Relaxed structures: Fm-3m Pt(100) on Fdd2 Ba3P4(110)

18 cells of Pt(100) on 2 of Ba3P4(110), with [010] along [1-10]; the film is strained by +4.8% and −0.5% in the plane and −3.1% along its normal. The learned potential PET-MAD placed the film on the substrate, for up to three pairs of terminations. DFT then relaxed up to 6 Å on each side of the interface, with the rest of the substrate held and the rest of the film rigid, and the same atoms of each slab alone.

The interface (Ba48P64Pt108), relaxed in r2SCAN+rVV10:
220
Lattice="0 11.7431 0 -12.3677 0 0 0 0 48" pbc="T T F"
P -12.071 8.518 7.412
P -5.887 8.518 7.412
Ba -10.835 5.775 8.136
Ba -4.651 5.775 8.136
Ba -12.233 11.534 8.124
Ba -6.05 11.534 8.124
P -6.247 2.965 9.037
P -0.063 2.965 9.037
P -7.561 4.76 9.093
P -1.377 4.76 9.093
P -10.735 8.858 9.108
P -4.551 8.858 9.108
Ba -7.697 8.109 9.936
Ba -1.513 8.109 9.936
Ba -9.271 2.466 10.287
Ba -3.087 2.466 10.287
P -6.213 1.508 10.834
P -0.029 1.508 10.834
P -7.668 11.541 10.774
P -1.484 11.541 10.774
P -10.835 7.465 10.959
P -4.651 7.465 10.959
Ba -10.772 10.559 11.914
Ba -4.588 10.559 11.914
Ba -12.326 4.645 12.008
Ba -6.142 4.645 12.008
P -12.238 7.81 12.661
P -6.054 7.81 12.661
P -9.146 3.838 13.128
P -2.962 3.838 13.128
Ba -9.222 7.019 13.767
Ba -3.039 7.019 13.767
Ba -7.677 1.049 13.887
Ba -1.493 1.049 13.887
P -7.768 4.169 14.839
P -1.584 4.169 14.839
P -10.692 0.127 14.886
P -4.508 0.127 14.886
P -9.314 10.128 14.91
P -3.13 10.128 14.91
Ba -10.819 3.485 15.769
Ba -4.635 3.485 15.769
Ba -12.365 9.356 15.769
Ba -6.181 9.356 15.769
P -9.314 8.584 16.628
P -3.13 8.584 16.628
P -7.768 2.8 16.699
P -1.584 2.8 16.699
P -10.692 6.842 16.651
P -4.508 6.842 16.651
Ba -7.677 5.92 17.651
Ba -1.493 5.92 17.651
Ba -9.222 11.694 17.771
Ba -3.039 11.694 17.771
P -9.146 3.132 18.41
P -2.962 3.132 18.41
P -12.238 10.903 18.877
P -6.054 10.903 18.877
Ba -12.314 2.341 19.516
Ba -6.13 2.341 19.516
Ba -10.768 8.114 19.636
Ba -4.585 8.114 19.636
P -7.6 7.192 20.635
P -1.416 7.192 20.635
P -10.86 11.234 20.587
P -4.676 11.234 20.587
P -6.222 5.45 20.659
P -0.038 5.45 20.659
Ba -9.273 4.678 21.518
Ba -3.089 4.678 21.518
Ba -7.727 10.55 21.518
Ba -1.543 10.55 21.518
P -7.6 2.164 22.4
P -1.416 2.164 22.4
P -6.222 3.906 22.377
P -0.038 3.906 22.377
P -10.86 9.865 22.448
P -4.676 9.865 22.448
Ba -10.768 1.242 23.399
Ba -4.585 1.242 23.399
Ba -12.314 7.016 23.52
Ba -6.13 7.016 23.52
P -12.238 10.197 24.159
P -6.054 10.197 24.159
P -3.164 6.22 24.579
P -9.254 6.332 24.7
Ba -7.611 3.512 25.294
Ba -1.342 3.492 25.311
Ba -3.068 9.521 25.283
Ba -9.191 9.608 25.357
P -1.672 6.688 26.073
P -9.238 0.953 26.233
P -10.612 2.675 26.287
P -7.799 6.745 26.255
P -4.36 2.599 26.355
P -2.956 0.886 26.456
Ba -4.411 5.734 27.618
P -7.409 5.234 27.925
P -1.267 5.436 27.852
Ba -10.504 5.825 27.872
Ba -11.817 0.293 28.051
Ba -5.838 0.576 28.307
P -2.578 11.263 28.272
Ba -1.004 8.6 28.354
Ba -6.9 8.493 28.549
P -4.042 9.659 28.546
Ba -8.862 2.615 28.911
Ba -2.522 2.71 28.94
P -10.434 9.098 29.29
P -8.898 10.706 29.491
P -1.908 5.869 30.021
Pt -7.236 5.598 30.22
Pt -1.972 11.518 30.506
Pt -10.977 3.857 30.614
Pt -3.921 9.63 30.825
Pt -3.983 5.691 30.949
Pt -9.802 7.607 30.938
Pt -11.979 9.826 30.911
Pt -10.102 0.081 31.04
Pt -12.301 1.662 31
Pt -5.737 3.536 31
Pt -12.155 6.124 31.006
P -9.263 5.221 31.074
Pt -1.842 7.883 31.119
Pt -3.942 1.598 31.232
Pt -5.797 7.716 31.21
Pt -7.82 9.616 31.226
Pt -7.756 1.682 31.334
Pt -1.524 3.971 31.326
Pt -5.877 11.525 31.284
Pt -8.1 3.972 32.697
Pt -1.79 1.782 32.944
Pt -10.033 1.972 32.933
Pt -5.932 5.669 32.914
Pt -1.678 9.798 32.889
Pt -3.8 3.784 32.998
Pt -10.012 9.683 33.019
Pt -12.05 11.657 33.005
Pt -10.144 5.866 33.052
Pt -7.937 7.653 33.063
Pt -3.788 7.752 33.063
Pt -12.085 7.859 33.051
Pt -5.828 9.608 33.133
Pt -3.736 11.486 33.063
Pt -5.837 1.848 33.157
Pt -12.043 3.797 33.188
Pt -1.793 5.86 33.19
Pt -7.986 11.578 33.156
Pt -3.801 1.837 34.946
Pt -7.956 1.924 34.904
Pt -9.983 3.818 34.947
Pt -5.922 3.834 34.933
Pt -7.949 5.726 34.927
Pt -12.074 1.826 34.97
Pt -1.794 3.791 34.97
Pt -3.87 5.746 34.953
Pt -12.066 5.812 35
Pt -5.888 7.663 34.955
Pt -9.992 7.755 34.977
Pt -1.767 7.798 34.976
Pt -12.059 9.72 34.965
Pt -7.94 9.661 34.988
Pt -3.793 9.674 34.995
Pt -5.873 11.627 34.987
Pt -1.733 11.642 34.951
Pt -10.007 11.669 34.954
Pt -10.009 1.858 36.851
Pt -5.886 1.858 36.851
Pt -1.764 1.858 36.851
Pt -12.07 3.815 36.851
Pt -7.947 3.815 36.851
Pt -3.825 3.815 36.851
Pt -10.009 5.772 36.851
Pt -5.886 5.772 36.851
Pt -1.764 5.772 36.851
Pt -12.07 7.729 36.851
Pt -7.947 7.729 36.851
Pt -3.825 7.729 36.851
Pt -10.009 9.686 36.851
Pt -5.886 9.686 36.851
Pt -1.764 9.686 36.851
Pt -12.07 11.644 36.851
Pt -7.947 11.644 36.851
Pt -3.825 11.644 36.851
Pt -12.07 1.858 38.751
Pt -7.948 1.858 38.751
Pt -3.825 1.858 38.751
Pt -10.009 3.816 38.751
Pt -5.886 3.816 38.751
Pt -1.764 3.816 38.751
Pt -12.07 5.773 38.751
Pt -7.948 5.773 38.751
Pt -3.825 5.773 38.751
Pt -10.009 7.73 38.751
Pt -5.886 7.73 38.751
Pt -1.764 7.73 38.751
Pt -12.07 9.687 38.751
Pt -7.948 9.687 38.751
Pt -3.825 9.687 38.751
Pt -10.009 11.644 38.751
Pt -5.886 11.644 38.751
Pt -1.764 11.644 38.751
Pt -10.01 1.86 40.604
Pt -5.887 1.86 40.604
Pt -1.764 1.86 40.604
Pt -12.071 3.817 40.604
Pt -7.948 3.817 40.604
Pt -3.826 3.817 40.604
Pt -10.01 5.774 40.604
Pt -5.887 5.774 40.604
Pt -1.764 5.774 40.604
Pt -12.071 7.731 40.604
Pt -7.948 7.731 40.604
Pt -3.826 7.731 40.604
Pt -10.01 9.689 40.604
Pt -5.887 9.689 40.604
Pt -1.764 9.689 40.604
Pt -12.071 11.646 40.604
Pt -7.948 11.646 40.604
Pt -3.826 11.646 40.604

The strained slab of Fm-3m Pt(100) alone (Pt108), relaxed in r2SCAN+rVV10:
108
Lattice="0 11.7431 0 -12.3677 0 0 0 0 23.04" pbc="T T F"
Pt -12.072 1.851 6.85
Pt -1.765 3.809 6.85
Pt -12.072 9.68 6.85
Pt -7.95 9.68 6.85
Pt -3.827 9.68 6.85
Pt -5.888 11.638 6.85
Pt -1.765 11.637 6.85
Pt -7.949 1.852 6.85
Pt -3.827 1.852 6.85
Pt -10.01 3.809 6.85
Pt -5.888 3.809 6.85
Pt -12.072 5.766 6.85
Pt -7.95 5.766 6.85
Pt -3.827 5.766 6.85
Pt -10.011 7.723 6.85
Pt -5.889 7.723 6.85
Pt -1.766 7.723 6.85
Pt -10.011 11.637 6.85
Pt -10.011 1.851 8.703
Pt -5.889 1.851 8.704
Pt -1.766 1.851 8.703
Pt -12.073 3.808 8.703
Pt -7.951 3.809 8.704
Pt -3.828 3.809 8.703
Pt -10.013 5.766 8.703
Pt -5.89 5.766 8.703
Pt -1.767 5.766 8.703
Pt -12.074 7.723 8.704
Pt -7.951 7.723 8.703
Pt -3.829 7.723 8.703
Pt -10.012 9.68 8.703
Pt -5.89 9.68 8.703
Pt -1.767 9.68 8.703
Pt -12.073 11.637 8.703
Pt -7.95 11.637 8.703
Pt -3.828 11.637 8.703
Pt -12.075 1.851 10.584
Pt -7.952 1.851 10.584
Pt -3.829 1.851 10.584
Pt -10.014 3.808 10.584
Pt -5.891 3.808 10.584
Pt -1.768 3.808 10.584
Pt -12.075 5.766 10.584
Pt -7.953 5.766 10.584
Pt -3.83 5.766 10.584
Pt -10.014 7.723 10.584
Pt -5.892 7.723 10.584
Pt -1.769 7.723 10.584
Pt -12.076 9.68 10.584
Pt -7.952 9.68 10.584
Pt -3.83 9.68 10.584
Pt -10.014 11.637 10.584
Pt -5.891 11.637 10.584
Pt -1.768 11.637 10.584
Pt -10.014 1.851 12.47
Pt -5.892 1.851 12.47
Pt -1.769 1.851 12.47
Pt -12.075 3.809 12.47
Pt -7.953 3.809 12.47
Pt -3.83 3.809 12.47
Pt -10.014 5.766 12.47
Pt -5.892 5.766 12.47
Pt -1.769 5.766 12.47
Pt -12.075 7.723 12.47
Pt -7.953 7.723 12.47
Pt -3.83 7.723 12.47
Pt -10.014 9.68 12.47
Pt -5.892 9.68 12.47
Pt -1.769 9.68 12.47
Pt -12.075 11.637 12.47
Pt -7.953 11.637 12.47
Pt -3.83 11.637 12.47
Pt -12.076 1.852 14.37
Pt -7.953 1.852 14.37
Pt -3.83 1.852 14.37
Pt -10.014 3.809 14.37
Pt -5.892 3.809 14.37
Pt -1.769 3.809 14.37
Pt -12.076 5.766 14.37
Pt -7.953 5.766 14.37
Pt -3.83 5.766 14.37
Pt -10.014 7.724 14.37
Pt -5.892 7.724 14.37
Pt -1.769 7.724 14.37
Pt -12.076 9.681 14.37
Pt -7.953 9.681 14.37
Pt -3.83 9.681 14.37
Pt -10.014 11.638 14.37
Pt -5.892 11.638 14.37
Pt -1.769 11.638 14.37
Pt -10.015 1.854 16.223
Pt -5.893 1.854 16.223
Pt -1.77 1.854 16.223
Pt -12.076 3.811 16.223
Pt -7.954 3.811 16.223
Pt -3.831 3.811 16.223
Pt -10.015 5.768 16.223
Pt -5.893 5.768 16.223
Pt -1.77 5.768 16.223
Pt -12.076 7.725 16.223
Pt -7.954 7.725 16.223
Pt -3.831 7.725 16.223
Pt -10.015 9.682 16.223
Pt -5.893 9.682 16.223
Pt -1.77 9.682 16.223
Pt -12.076 11.639 16.223
Pt -7.954 11.639 16.223
Pt -3.831 11.639 16.223
